Relaxed structures from a DFT study of Re on Mo's site beside a vacancy of Te in free-standing monolayer 2H-MoTe2

They can include metastable forms and reference structures, such as a clean host or a free molecule. Learned potentials proposed many of the starting structures, and made any amorphous part.

A slab (Mo35ReTe71, charge +1, net moment 4 μB), relaxed in r2SCAN+rVV10:
107
Lattice="21.2375 0 0 -10.6187 18.3922 0 0 0 20" pbc="T T F"
Te 3.601 2.035 8.127
Te 17.637 2.035 8.125
Te -1.774 5.167 8.175
Te 1.775 5.167 8.176
Te -7.073 14.287 8.247
Te 7.074 14.286 8.247
Te -8.826 17.328 8.159
Te 8.826 17.327 8.157
Te 7.095 2.049 8.259
Te 10.619 2.047 8.282
Te 14.144 2.05 8.26
Te 5.312 5.108 8.273
Te 8.855 5.114 8.274
Te 12.383 5.114 8.274
Te 15.926 5.108 8.271
Te -3.55 8.19 8.265
Te 0.001 8.204 8.257
Te 3.551 8.191 8.262
Te 7.083 8.176 8.278
Te 10.619 8.175 8.287
Te 14.155 8.176 8.278
Te -5.314 11.244 8.281
Te 5.315 11.244 8.281
Te 8.85 11.231 8.273
Te 12.388 11.231 8.273
Te -1.772 11.251 8.271
Te 1.773 11.251 8.271
Te -3.536 14.305 8.266
Te 0.001 14.312 8.279
Te 3.537 14.305 8.265
Te 10.619 14.293 8.272
Te -5.315 17.372 8.275
Te -1.765 17.372 8.264
Te 1.766 17.372 8.264
Te 5.315 17.371 8.274
Te 0 2.018 8.398
Mo 1.94 3.115 9.922
Mo 19.295 3.114 9.92
Re 10.618 18.224 9.896
Mo 3.466 0.046 10.007
Mo 17.771 0.046 10.006
Mo 5.278 3.026 10.038
Mo 15.963 3.029 10.037
Mo -3.509 6.125 10.04
Mo -0.001 6.133 10.026
Mo 3.508 6.13 10.04
Mo -8.823 15.36 10.032
Mo 8.824 15.36 10.031
Mo 7.087 0.015 10.054
Mo 14.152 0.014 10.054
Mo 8.844 3.075 10.072
Mo 12.395 3.075 10.072
Mo 7.084 6.128 10.069
Mo 10.619 6.13 10.08
Mo 14.156 6.127 10.069
Mo -5.312 9.198 10.073
Mo -1.773 9.2 10.06
Mo 1.776 9.198 10.06
Mo 5.312 9.197 10.072
Mo 8.846 9.197 10.079
Mo 12.392 9.197 10.079
Mo 10.619 12.248 10.066
Mo -3.539 12.268 10.071
Mo 0 12.264 10.07
Mo 3.54 12.269 10.07
Mo 7.095 12.27 10.07
Mo 14.144 12.271 10.07
Mo -5.323 15.309 10.053
Mo -1.778 15.337 10.068
Mo 1.78 15.337 10.067
Mo 5.324 15.309 10.053
Mo 0.001 18.388 10.069
Te -1.733 5.053 11.818
Te 1.735 5.054 11.818
Te 5.283 5.088 11.826
Te 15.954 5.088 11.828
Te 0.001 8.167 11.841
Te 10.619 14.333 11.814
Te -8.91 17.443 11.795
Te -5.356 17.394 11.802
Te 5.357 17.393 11.801
Te 8.91 17.442 11.796
Te 3.478 2.047 11.852
Te 7.058 2.047 11.853
Te 10.619 2.045 11.862
Te 14.181 2.048 11.852
Te 17.761 2.046 11.852
Te 8.845 5.109 11.875
Te 12.394 5.109 11.875
Te -3.533 8.158 11.854
Te 3.535 8.16 11.856
Te 7.075 8.169 11.872
Te 10.619 8.176 11.875
Te 14.163 8.169 11.872
Te -5.314 11.248 11.864
Te -1.771 11.24 11.865
Te 1.772 11.24 11.864
Te 5.315 11.247 11.863
Te 8.852 11.244 11.874
Te 12.386 11.244 11.874
Te -7.094 14.324 11.859
Te -3.549 14.316 11.863
Te 0.001 14.315 11.859
Te 3.551 14.316 11.863
Te 7.095 14.324 11.858
Te -1.779 17.378 11.865
Te 1.781 17.378 11.865

A slab (Mo35ReTe71, charge -1, net moment 2 μB), relaxed in r2SCAN+rVV10:
107
Lattice="21.2375 0 0 -10.6187 18.3922 0 0 0 20" pbc="T T F"
Te 0 2.027 8.091
Te 3.566 2.049 8.201
Te 17.673 2.049 8.201
Te -1.774 5.094 8.231
Te 1.775 5.093 8.233
Te -8.848 17.381 8.213
Te 8.848 17.38 8.212
Te 7.087 2.048 8.295
Te 10.619 2.046 8.311
Te 14.151 2.048 8.294
Te 5.313 5.113 8.288
Te 8.85 5.113 8.318
Te 12.387 5.113 8.319
Te 15.925 5.113 8.288
Te -3.539 8.17 8.303
Te 0 8.173 8.283
Te 3.54 8.17 8.303
Te 7.079 8.177 8.321
Te 10.619 8.178 8.326
Te 14.159 8.177 8.321
Te -5.311 11.239 8.318
Te -1.77 11.237 8.308
Te 1.77 11.237 8.308
Te 5.312 11.239 8.318
Te 8.85 11.243 8.316
Te 12.389 11.243 8.317
Te -7.08 14.309 8.289
Te -3.533 14.298 8.302
Te 0 14.3 8.307
Te 3.534 14.299 8.301
Te 7.081 14.309 8.29
Te 10.619 14.309 8.272
Te -5.286 17.361 8.258
Te -1.762 17.368 8.3
Te 1.763 17.368 8.3
Te 5.288 17.362 8.257
Re -0.001 0.071 9.878
Mo -1.718 2.982 9.926
Mo 1.719 2.978 9.927
Mo 3.546 0.016 10.01
Mo 17.695 0.015 10.01
Mo -0.001 6.103 10.04
Mo -8.866 15.37 10.047
Mo 8.867 15.371 10.047
Mo 10.619 -0.001 10.1
Mo 5.287 3.062 10.062
Mo 8.846 3.064 10.103
Mo 12.393 3.063 10.103
Mo 15.951 3.062 10.062
Mo -3.524 6.102 10.068
Mo 3.525 6.102 10.068
Mo 7.071 6.126 10.105
Mo 10.619 6.132 10.116
Mo 14.167 6.127 10.104
Mo -5.303 9.192 10.108
Mo -1.763 9.186 10.091
Mo 1.764 9.186 10.091
Mo 5.303 9.192 10.108
Mo 8.848 9.203 10.116
Mo 12.39 9.202 10.116
Mo -7.084 12.28 10.102
Mo -3.537 12.262 10.103
Mo 0 12.258 10.102
Mo 3.538 12.263 10.103
Mo 7.085 12.28 10.102
Mo 10.619 12.284 10.097
Mo -5.311 15.338 10.077
Mo -1.769 15.327 10.097
Mo 1.77 15.327 10.097
Mo 5.311 15.339 10.077
Mo -3.545 18.388 10.079
Mo 3.546 18.388 10.079
Te 3.435 2.035 11.814
Te 17.805 2.036 11.812
Te -1.71 4.967 11.802
Te 1.71 4.965 11.801
Te -8.941 17.533 11.754
Te 8.942 17.533 11.756
Te 7.042 2.041 11.871
Te 10.619 2.041 11.896
Te 14.196 2.041 11.872
Te 5.276 5.086 11.875
Te 8.838 5.104 11.901
Te 12.4 5.103 11.901
Te 15.962 5.086 11.875
Te -3.518 8.133 11.88
Te 0 8.121 11.866
Te 3.518 8.133 11.881
Te 7.069 8.17 11.902
Te 10.619 8.179 11.909
Te 14.169 8.17 11.902
Te -5.312 11.246 11.895
Te -1.768 11.225 11.892
Te 1.769 11.225 11.891
Te 5.312 11.246 11.894
Te 8.852 11.263 11.898
Te 12.386 11.263 11.898
Te -3.551 14.316 11.885
Te 0 14.305 11.892
Te 3.552 14.316 11.885
Te -7.108 14.361 11.867
Te 7.109 14.361 11.866
Te 10.619 14.366 11.863
Te -5.346 17.393 11.851
Te -1.781 17.375 11.885
Te 1.782 17.375 11.885
Te 5.347 17.393 11.851

A slab (Mo35ReTe71, charge -1), relaxed in r2SCAN+rVV10:
107
Lattice="21.2375 0 0 -10.6187 18.3922 0 0 0 20" pbc="T T F"
Te 0.053 2.023 8.054
Te 3.609 2.071 8.194
Te 1.801 5.085 8.24
Te 8.797 17.347 8.174
Te 7.101 2.049 8.325
Te 10.629 2.047 8.335
Te 14.162 2.046 8.32
Te 17.702 2.043 8.267
Te -1.769 4.999 8.308
Te 5.339 5.126 8.296
Te 8.867 5.12 8.343
Te 15.938 5.104 8.325
Te -3.537 8.149 8.34
Te -0.005 8.143 8.303
Te 3.547 8.169 8.316
Te 7.092 8.188 8.35
Te -1.78 11.22 8.336
Te 1.763 11.221 8.332
Te 5.312 11.235 8.337
Te 8.856 11.251 8.344
Te -7.105 14.339 8.321
Te -3.553 14.3 8.342
Te -0.011 14.288 8.324
Te 3.522 14.284 8.315
Te 7.076 14.302 8.33
Te 10.614 14.33 8.31
Te 5.262 17.349 8.274
Te -5.291 17.366 8.259
Te -1.763 17.364 8.316
Te 1.752 17.359 8.321
Te 12.4 5.116 8.357
Te 10.63 8.187 8.36
Te 14.165 8.177 8.362
Te -5.322 11.241 8.354
Te 12.386 11.26 8.37
Te -8.952 17.488 8.361
Re 20.905 0.175 9.934
Mo 1.761 2.966 9.905
Mo 3.618 0.098 10.027
Mo -1.612 2.822 9.999
Mo 7.078 18.35 10.024
Mo 5.294 3.088 10.079
Mo 8.861 3.071 10.127
Mo 12.404 3.057 10.131
Mo 15.956 3.055 10.098
Mo 0.018 6.061 10.053
Mo 3.544 6.103 10.078
Mo 7.085 6.134 10.127
Mo 10.626 6.139 10.149
Mo 14.184 6.122 10.144
Mo 17.719 6.079 10.107
Mo -5.298 9.19 10.147
Mo -1.758 9.164 10.12
Mo 1.764 9.161 10.108
Mo 5.301 9.192 10.13
Mo 8.859 9.215 10.149
Mo -0.008 12.247 10.123
Mo -7.079 12.307 10.142
Mo -3.544 12.251 10.134
Mo 3.535 12.252 10.122
Mo 7.082 12.264 10.131
Mo 10.598 12.307 10.139
Mo -1.768 15.329 10.119
Mo 1.762 15.311 10.114
Mo 5.287 15.331 10.097
Mo -5.338 15.364 10.107
Mo 8.857 15.408 10.08
Mo 12.348 15.373 10.09
Mo -3.546 18.371 10.096
Mo -0.005 18.388 10.12
Mo 3.536 18.383 10.1
Mo 12.395 9.204 10.156
Te -9.032 17.662 11.661
Te 17.806 1.981 11.847
Te 3.45 2.074 11.848
Te -1.683 4.898 11.81
Te 1.734 4.937 11.801
Te 7.049 2.039 11.881
Te 10.624 2.037 11.92
Te 14.198 2.028 11.902
Te 5.292 5.1 11.897
Te 8.846 5.106 11.93
Te 12.406 5.099 11.931
Te 15.974 5.073 11.92
Te -3.508 8.12 11.916
Te 0.006 8.082 11.883
Te 3.52 8.122 11.901
Te 7.073 8.176 11.925
Te 10.623 8.183 11.946
Te 14.176 8.169 11.942
Te -1.769 11.211 11.917
Te 1.763 11.206 11.905
Te 5.304 11.24 11.921
Te -5.314 11.251 11.932
Te 8.848 11.269 11.939
Te 12.384 11.28 11.927
Te -3.563 14.323 11.899
Te -0.008 14.294 11.913
Te 3.538 14.301 11.907
Te -7.122 14.393 11.912
Te 7.093 14.355 11.88
Te 10.607 14.393 11.908
Te -5.35 17.411 11.89
Te -1.784 17.373 11.908
Te 1.771 17.363 11.902
Te 5.325 17.38 11.871
Te 8.843 17.503 11.882

A slab (Mo35ReTe71, charge -1, net moment 2 μB), relaxed in r2SCAN+rVV10:
107
Lattice="21.2375 0 0 -10.6187 18.3922 0 0 0 20" pbc="T T F"
Te 3.543 2.014 8.101
Te 17.648 2.019 8.117
Te -1.772 5.149 8.087
Te 1.746 5.126 8.107
Te -8.799 17.326 8.074
Te 7.092 2.03 8.159
Te 10.604 2.044 8.229
Te 14.127 2.043 8.175
Te 8.835 5.11 8.182
Te 12.386 5.114 8.184
Te -3.541 8.213 8.158
Te 3.537 8.2 8.161
Te 7.071 8.173 8.183
Te 10.614 8.18 8.231
Te 14.159 8.177 8.182
Te -5.296 11.241 8.234
Te -1.758 11.248 8.174
Te 1.769 11.248 8.175
Te 5.31 11.244 8.232
Te 12.39 11.246 8.183
Te 8.851 11.254 8.188
Te -7.031 14.272 8.151
Te -3.52 14.303 8.172
Te 0.002 14.305 8.222
Te 3.537 14.307 8.187
Te 7.076 14.31 8.171
Te -1.771 17.362 8.174
Te 1.757 17.369 8.182
Te 5.284 17.367 8.233
Te 8.829 17.413 8.194
Te 5.255 5.079 8.302
Te 15.966 5.112 8.287
Te -0.002 8.147 8.291
Te 10.649 14.351 8.288
Te -5.339 17.378 8.298
Mo 7.147 0.038 9.992
Mo 14.102 0.02 9.993
Mo 3.38 0.057 9.998
Mo 17.662 0.055 9.999
Te -0.023 1.933 10.006
Mo 5.311 2.899 9.996
Mo 15.899 2.967 9.996
Mo 8.8 3.08 9.991
Mo 12.399 3.084 9.992
Mo 2.169 3.288 10.001
Mo 19.039 3.352 10.002
Mo -0.013 5.979 9.998
Mo 10.61 6.097 9.991
Mo -3.421 6.24 9.996
Mo 3.401 6.218 9.996
Mo 7.108 6.153 9.992
Mo 14.118 6.162 9.993
Mo -1.836 9.243 9.993
Mo 1.836 9.239 9.993
Mo 5.3 9.16 9.992
Mo 8.811 9.219 9.992
Mo 12.42 9.219 9.992
Mo 15.935 9.163 9.992
Mo 0.004 12.232 9.991
Mo 10.628 12.224 9.994
Mo -3.485 12.288 9.991
Mo 3.503 12.28 9.992
Mo 7.105 12.291 9.993
Mo 14.14 12.279 9.993
Mo -5.295 15.231 9.993
Mo -1.794 15.341 9.991
Mo 1.789 15.343 9.991
Mo 5.309 15.285 9.995
Mo -8.658 15.374 9.997
Mo 8.753 15.379 9.997
Re 10.749 17.798 10.003
Mo -0.013 18.351 9.99
Te 5.258 5.081 11.687
Te 15.963 5.114 11.703
Te -0.002 8.151 11.699
Te -5.295 11.241 11.75
Te 10.649 14.348 11.704
Te -5.335 17.376 11.691
Te 7.096 2.029 11.827
Te 10.604 2.043 11.753
Te 14.123 2.042 11.812
Te 8.836 5.11 11.8
Te 12.384 5.114 11.799
Te -3.542 8.216 11.83
Te 3.538 8.203 11.826
Te 7.072 8.173 11.801
Te 10.614 8.179 11.752
Te 14.158 8.178 11.802
Te 1.768 11.249 11.808
Te 5.309 11.244 11.753
Te 12.391 11.244 11.802
Te -1.757 11.25 11.809
Te 8.851 11.252 11.798
Te -7.028 14.27 11.837
Te -3.517 14.302 11.811
Te 0.002 14.305 11.759
Te 3.534 14.306 11.798
Te 7.073 14.308 11.819
Te -1.769 17.361 11.808
Te 1.755 17.368 11.8
Te 5.279 17.365 11.759
Te 8.826 17.41 11.807
Te 3.547 2.014 11.896
Te 17.643 2.019 11.881
Te 1.748 5.13 11.89
Te -1.774 5.155 11.912
Te -8.795 17.323 11.926

A slab (Mo35ReTe71, charge -1, net moment 4 μB), relaxed in r2SCAN+rVV10:
107
Lattice="21.2375 0 0 -10.6187 18.3922 0 0 0 20" pbc="T T F"
Te 3.589 1.995 8.075
Te 17.555 2.01 8.055
Te 1.745 5.146 8.145
Te -8.766 17.344 8.055
Te 7.114 2.015 8.159
Te 10.591 2.032 8.231
Te 14.072 2.03 8.174
Te -1.756 5.129 8.158
Te 8.835 5.109 8.192
Te 12.369 5.113 8.193
Te -3.545 8.186 8.18
Te 0.001 8.196 8.231
Te 3.547 8.195 8.185
Te 7.073 8.177 8.195
Te 10.61 8.184 8.234
Te 14.153 8.174 8.196
Te -5.302 11.234 8.233
Te -1.763 11.239 8.194
Te 1.777 11.248 8.193
Te 12.386 11.249 8.19
Te 5.322 11.259 8.231
Te 8.853 11.265 8.197
Te -7.031 14.271 8.164
Te -3.517 14.29 8.179
Te 0.001 14.297 8.223
Te 3.537 14.308 8.196
Te 7.088 14.339 8.182
Te -1.767 17.346 8.18
Te 1.74 17.356 8.187
Te 5.259 17.371 8.236
Te 8.829 17.489 8.217
Te 5.278 5.057 8.297
Te 15.931 5.087 8.281
Te 10.65 14.376 8.299
Te -5.318 17.366 8.303
Mo 3.398 0.048 10
Mo 7.161 0.029 10
Mo 14.071 0.016 10
Mo 17.61 0.119 10
Te -0.031 2.021 10
Mo 5.343 2.877 10
Mo 15.839 2.939 10
Mo 8.804 3.071 9.999
Mo 12.367 3.077 9.999
Mo 2.261 3.24 10
Mo 18.888 3.23 10
Mo 0.011 6.138 10
Mo 7.107 6.146 9.999
Mo 10.603 6.105 9.999
Mo 14.107 6.148 9.999
Mo -3.477 6.194 10
Mo 3.455 6.191 9.999
Mo -1.805 9.216 9.999
Mo 1.804 9.228 9.999
Mo 5.313 9.186 9.999
Mo 8.817 9.226 9.999
Mo 12.409 9.221 9.999
Mo 15.929 9.169 9.999
Mo 0.005 12.24 9.999
Mo 10.63 12.241 9.999
Mo -3.503 12.278 9.999
Mo 3.521 12.283 9.999
Mo 7.11 12.313 9.999
Mo 14.138 12.276 9.999
Mo -5.289 15.225 10
Mo -1.789 15.328 9.999
Mo 1.779 15.335 9.999
Mo 5.307 15.297 10
Mo -8.659 15.407 10
Mo 8.767 15.431 10
Re 10.8 17.841 10
Mo -0.021 18.342 9.999
Te 5.278 5.058 11.702
Te 15.931 5.087 11.718
Te 10.65 14.376 11.7
Te -5.317 17.366 11.696
Te 7.114 2.015 11.84
Te 10.591 2.032 11.768
Te 14.072 2.03 11.826
Te -1.756 5.129 11.842
Te 8.835 5.109 11.806
Te 12.369 5.113 11.806
Te -3.545 8.186 11.819
Te 0.001 8.196 11.768
Te 3.547 8.195 11.813
Te 7.073 8.177 11.803
Te 10.61 8.184 11.764
Te 14.153 8.174 11.803
Te -5.302 11.234 11.765
Te -1.763 11.239 11.804
Te 1.777 11.248 11.806
Te 12.386 11.249 11.808
Te 5.322 11.259 11.767
Te 8.853 11.265 11.802
Te -7.031 14.271 11.835
Te -3.517 14.29 11.82
Te 0.001 14.297 11.776
Te 3.536 14.308 11.803
Te 7.088 14.339 11.817
Te -1.767 17.346 11.819
Te 1.74 17.356 11.812
Te 5.258 17.371 11.763
Te 8.828 17.489 11.783
Te 3.589 1.995 11.924
Te 17.555 2.01 11.944
Te 1.745 5.146 11.855
Te -8.766 17.343 11.945

A slab (Mo35ReTe71, charge -1, net moment 2 μB), relaxed in HSE06:
107
Lattice="21.0747 0 0 -10.5374 18.2512 0 0 0 20" pbc="T T F"
Te 0 2.011 8.102
Te 3.54 2.03 8.205
Te 17.536 2.029 8.207
Te -1.761 5.061 8.233
Te 1.762 5.062 8.233
Te -8.778 17.242 8.221
Te 8.776 17.24 8.219
Te 7.032 2.03 8.297
Te 10.538 2.03 8.312
Te 14.042 2.03 8.296
Te 5.273 5.075 8.29
Te 8.783 5.073 8.319
Te 12.292 5.073 8.32
Te 15.802 5.074 8.29
Te -3.513 8.109 8.304
Te 0 8.115 8.284
Te 3.514 8.11 8.304
Te 7.026 8.115 8.323
Te 10.538 8.116 8.328
Te 14.049 8.115 8.323
Te -5.272 11.153 8.32
Te -1.757 11.151 8.309
Te 1.757 11.151 8.31
Te 5.272 11.153 8.32
Te 8.782 11.157 8.321
Te 12.293 11.157 8.322
Te -7.026 14.196 8.295
Te -3.507 14.187 8.304
Te 0 14.19 8.308
Te 3.507 14.187 8.304
Te 7.026 14.196 8.295
Te 10.537 14.197 8.282
Te -5.246 17.225 8.263
Te -1.749 17.234 8.301
Te 1.749 17.233 8.302
Te 5.246 17.225 8.263
Re -0.004 0.062 9.882
Mo -1.707 2.968 9.925
Mo 1.71 2.968 9.925
Mo 3.519 0.009 10.011
Mo 17.557 0.007 10.012
Mo 0 6.063 10.037
Mo -8.795 15.247 10.049
Mo 8.795 15.249 10.049
Mo 10.537 -0.001 10.093
Mo 5.249 3.04 10.056
Mo 8.779 3.04 10.097
Mo 12.297 3.039 10.097
Mo 15.825 3.039 10.057
Mo 3.501 6.059 10.062
Mo 7.019 6.079 10.098
Mo 10.537 6.085 10.11
Mo 14.057 6.079 10.098
Mo 17.575 6.058 10.063
Mo -5.264 9.121 10.103
Mo -1.751 9.117 10.086
Mo 1.751 9.117 10.086
Mo 5.263 9.122 10.103
Mo 8.781 9.131 10.112
Mo 12.294 9.13 10.112
Mo -7.029 12.183 10.1
Mo -3.511 12.167 10.098
Mo 0 12.164 10.096
Mo 3.511 12.167 10.098
Mo 7.03 12.182 10.1
Mo 10.537 12.188 10.097
Mo -5.27 15.217 10.074
Mo -1.755 15.208 10.091
Mo 1.756 15.208 10.091
Mo 5.268 15.217 10.074
Mo -3.518 18.245 10.074
Mo 3.518 18.246 10.074
Te -8.868 17.39 11.749
Te 3.413 2.022 11.802
Te 17.662 2.021 11.801
Te -1.702 4.939 11.792
Te 1.703 4.939 11.792
Te -5.301 17.256 11.842
Te 5.301 17.256 11.842
Te 8.866 17.389 11.753
Te 6.989 2.025 11.858
Te 10.538 2.025 11.882
Te 14.086 2.025 11.859
Te 5.238 5.048 11.861
Te 15.837 5.048 11.861
Te 8.771 5.063 11.888
Te 12.304 5.063 11.888
Te -3.492 8.072 11.867
Te 0 8.064 11.855
Te 3.492 8.072 11.868
Te 7.016 8.106 11.89
Te 10.538 8.114 11.898
Te 14.06 8.106 11.89
Te -1.755 11.14 11.879
Te 1.755 11.139 11.879
Te -5.27 11.158 11.884
Te 5.27 11.158 11.884
Te 8.783 11.174 11.889
Te 12.291 11.174 11.889
Te -7.05 14.246 11.859
Te -3.522 14.204 11.873
Te 0 14.195 11.879
Te 3.522 14.204 11.874
Te 7.05 14.245 11.859
Te 10.537 14.251 11.856
Te -1.767 17.241 11.872
Te 1.767 17.241 11.872

A slab (Mo35ReTe71, charge -1), relaxed in HSE06:
107
Lattice="21.0747 0 0 -10.5374 18.2512 0 0 0 20" pbc="T T F"
Te 0 1.988 8.123
Te 3.51 2.034 8.212
Te 17.566 2.034 8.213
Te -1.761 5.083 8.196
Te 1.76 5.082 8.197
Te -8.762 17.214 8.18
Te 8.761 17.214 8.178
Te 7.026 2.03 8.277
Te 10.537 2.03 8.299
Te 14.049 2.03 8.277
Te 5.265 5.072 8.279
Te 8.779 5.07 8.304
Te 12.295 5.07 8.305
Te 15.81 5.072 8.28
Te -3.515 8.114 8.286
Te 0 8.124 8.274
Te 3.514 8.113 8.286
Te 7.024 8.111 8.301
Te 10.537 8.11 8.311
Te 14.05 8.112 8.301
Te 8.779 11.148 8.298
Te 12.295 11.149 8.298
Te -5.27 11.151 8.302
Te -1.757 11.158 8.288
Te 1.757 11.158 8.288
Te 5.269 11.151 8.302
Te -7.02 14.187 8.272
Te -3.506 14.19 8.284
Te 0 14.195 8.292
Te 3.506 14.19 8.283
Te 7.02 14.187 8.272
Te 10.537 14.183 8.259
Te -5.255 17.229 8.251
Te -1.752 17.237 8.287
Te 1.753 17.237 8.287
Te 5.255 17.229 8.251
Re 10.536 18.227 9.84
Mo -1.668 3.05 9.923
Mo 1.67 3.047 9.923
Mo 5.25 3.037 10.042
Mo 15.825 3.038 10.042
Mo -3.483 6.064 10.048
Mo -0.001 6.058 10.017
Mo 3.483 6.063 10.048
Mo -8.789 15.239 10.023
Mo 8.789 15.24 10.023
Mo -7.045 18.241 9.998
Mo 7.046 18.239 9.998
Mo 7.015 0 10.059
Mo 10.537 -0.001 10.078
Mo 14.06 0 10.059
Mo 8.772 3.036 10.082
Mo 12.303 3.036 10.082
Mo 7.014 6.083 10.082
Mo 10.537 6.08 10.093
Mo 14.061 6.083 10.082
Mo -5.266 9.119 10.084
Mo -1.757 9.127 10.067
Mo 1.757 9.127 10.067
Mo 5.265 9.119 10.084
Mo 8.777 9.126 10.092
Mo 12.297 9.126 10.092
Mo -7.03 12.178 10.079
Mo -3.509 12.17 10.079
Mo 0 12.166 10.078
Mo 3.509 12.17 10.079
Mo 7.03 12.177 10.079
Mo 10.537 12.173 10.073
Mo -5.269 15.213 10.055
Mo -1.759 15.21 10.075
Mo 1.759 15.21 10.075
Mo 5.268 15.213 10.055
Te -8.876 17.36 11.739
Te 8.875 17.36 11.74
Te 3.388 2.03 11.764
Te 6.984 2.024 11.849
Te 14.091 2.025 11.849
Te 17.688 2.03 11.762
Te -1.692 4.979 11.81
Te 1.691 4.978 11.809
Te 5.231 5.048 11.842
Te 15.843 5.049 11.842
Te 0 8.073 11.828
Te -7.051 14.239 11.838
Te 7.05 14.239 11.837
Te 10.537 14.239 11.825
Te -5.31 17.255 11.822
Te 5.31 17.255 11.822
Te 10.537 2.026 11.865
Te 8.768 5.062 11.87
Te 12.307 5.062 11.87
Te -3.494 8.079 11.851
Te 3.493 8.079 11.851
Te 7.015 8.105 11.874
Te 10.537 8.111 11.877
Te 14.059 8.105 11.875
Te -1.755 11.146 11.863
Te 1.755 11.146 11.863
Te -5.27 11.158 11.863
Te 5.27 11.158 11.863
Te 8.783 11.168 11.868
Te 12.291 11.168 11.868
Te -3.524 14.205 11.857
Te 0 14.198 11.86
Te 3.524 14.205 11.857
Te -1.77 17.243 11.856
Te 1.77 17.243 11.856

A slab (Mo35ReTe71, charge -2, net moment 1 μB), relaxed in r2SCAN+rVV10:
107
Lattice="21.2375 0 0 -10.6187 18.3922 0 0 0 20" pbc="T T F"
Te -8.76 17.308 8.041
Te 3.539 1.996 8.109
Te 17.607 2.034 8.127
Te -1.78 5.143 8.094
Te 1.741 5.113 8.112
Te -7.002 14.257 8.148
Te 7.087 2.026 8.165
Te 10.593 2.043 8.233
Te 14.11 2.041 8.196
Te 8.829 5.114 8.193
Te 12.379 5.119 8.195
Te -3.537 8.216 8.161
Te 3.538 8.197 8.171
Te 7.071 8.179 8.194
Te 10.612 8.19 8.239
Te 14.157 8.186 8.193
Te -5.285 11.236 8.238
Te -1.749 11.243 8.181
Te 1.772 11.244 8.183
Te 5.314 11.251 8.233
Te 8.852 11.273 8.201
Te 12.392 11.257 8.195
Te -3.504 14.291 8.176
Te 0.004 14.298 8.223
Te 3.54 14.307 8.206
Te 7.089 14.336 8.181
Te -1.772 17.355 8.181
Te 1.739 17.364 8.189
Te 5.24 17.36 8.196
Te 5.251 5.075 8.303
Te 15.96 5.131 8.286
Te -0.002 8.141 8.291
Te 10.675 14.376 8.297
Te -5.324 17.361 8.301
Te 8.811 17.479 8.264
Mo 3.397 0.029 9.999
Mo 7.149 0.031 9.998
Mo 17.527 0.073 10
Te -0.036 1.856 10
Mo 5.306 2.898 9.998
Mo 15.881 3.002 10
Mo 8.794 3.079 9.998
Mo 12.374 3.087 9.999
Mo 2.146 3.262 9.999
Mo 19.053 3.339 10
Mo -0.013 5.978 9.998
Mo 10.604 6.108 9.999
Mo 3.401 6.21 9.998
Mo 7.098 6.153 9.998
Mo 14.115 6.17 9.999
Mo -3.425 6.251 9.999
Mo -1.83 9.239 9.998
Mo 1.83 9.233 9.998
Mo 5.3 9.17 9.999
Mo 8.812 9.23 10
Mo 12.418 9.227 10
Mo 15.943 9.166 9.999
Mo 0.009 12.232 9.997
Mo 10.634 12.244 10.001
Mo -7.078 12.275 9.999
Mo -3.476 12.28 9.998
Mo 3.509 12.27 9.998
Mo 7.096 12.303 10
Mo -5.274 15.214 9.998
Mo -1.784 15.331 9.997
Mo 1.773 15.338 9.998
Mo 5.309 15.316 10
Mo -8.595 15.374 10.001
Mo 8.77 15.388 10.002
Re 10.837 17.724 10.001
Mo -0.025 18.353 9.998
Mo 3.469 18.385 9.999
Te 5.251 5.075 11.693
Te 15.96 5.131 11.712
Te -0.001 8.142 11.705
Te 10.676 14.376 11.706
Te -5.323 17.361 11.696
Te 8.812 17.48 11.738
Te 7.087 2.026 11.83
Te 10.592 2.042 11.763
Te 14.109 2.041 11.802
Te 8.829 5.113 11.804
Te 12.378 5.119 11.803
Te -3.536 8.217 11.836
Te 3.537 8.197 11.826
Te 7.07 8.179 11.804
Te 10.612 8.19 11.76
Te 14.158 8.186 11.806
Te -5.284 11.236 11.759
Te -1.749 11.244 11.814
Te 1.772 11.244 11.812
Te 5.313 11.251 11.765
Te 8.851 11.272 11.799
Te 12.393 11.256 11.805
Te -3.503 14.291 11.819
Te 0.004 14.297 11.772
Te 3.538 14.307 11.792
Te 7.087 14.335 11.82
Te -1.772 17.355 11.814
Te 1.738 17.364 11.807
Te 5.239 17.36 11.804
Te 3.54 1.996 11.888
Te 17.607 2.035 11.874
Te -1.779 5.145 11.905
Te 1.742 5.114 11.886
Te -7 14.257 11.851
Te -8.759 17.308 11.959
